Orthorhombic KVHFCl2 from first principles

KVHFCl2 was derived from KTiF2Cl2 (P4/mmm; itself a constructed crystal) by replacing Ti by V, then replacing 50% of the F by H in an ordered pattern.

Method
Structure relaxed by PBEsol in the program GPAW. Also run on that structure: TASK (VASP). Relaxed separately: the machine-learned potential SevenNet-0.

Computing times, on virtual CPUs of a shared AMD EPYC server
Method | k-points | One run
PBEsol (GPAW) | 11×11×5 | 5.9 min on 6 CPUs
TASK (VASP) | 11×11×5 | not given
HSE06 (VASP) | 6×6×3 | not given
SevenNet-0 | n/a | under 1 s on 1 CPU
One run is the wall time to compute the 6-atom cell from scratch, at fixed geometry with those k-points, plus any analysis of its bands, orbitals and charges, which differs between methods.

TASK is a meta-GGA for band gaps, whose exchange depends strongly on the kinetic energy density, with LDA correlation. The density of states is a broadened average over interpolated bands, and can be 20% or more from the value at the Fermi level itself. The spins were started parallel, and another order may lie lower.

Properties
Formation energy (eV/atom): PBEsol gives −1.509
Spin moment per atom (μB): PBEsol gives 0.33, TASK gives 0.33
Volume per atom (Å³): PBEsol gives 18.78, SevenNet-0 gives 20.77
Bulk modulus (GPa): SevenNet-0 gives 34
Density of states at E_F (states/eV per atom): PBEsol gives 0.46, TASK gives 0.34

It has no band gap in PBEsol, and the states at the Fermi level are mainly V d. PBEsol+DMFT in the program w2dynamics has no result, as its Monte Carlo chains stayed in different states.

Stability
At 0 K, SevenNet-0 finds it unstable, with imaginary vibration in a supercell of 24 atoms (down to 201i cm⁻¹).

Structure
The crystal is orthorhombic (Pmmm). Its primitive cell in extended XYZ format, in Å:
6
Lattice="3.6483 0 0 0 3.8318 0 0 0 8.0615" pbc="T T T"
H 0 1.916 4.031
F 1.824 0 4.031
Cl 1.824 1.916 1.683
Cl 1.824 1.916 6.378
K 0 0 0
V 1.824 1.916 4.031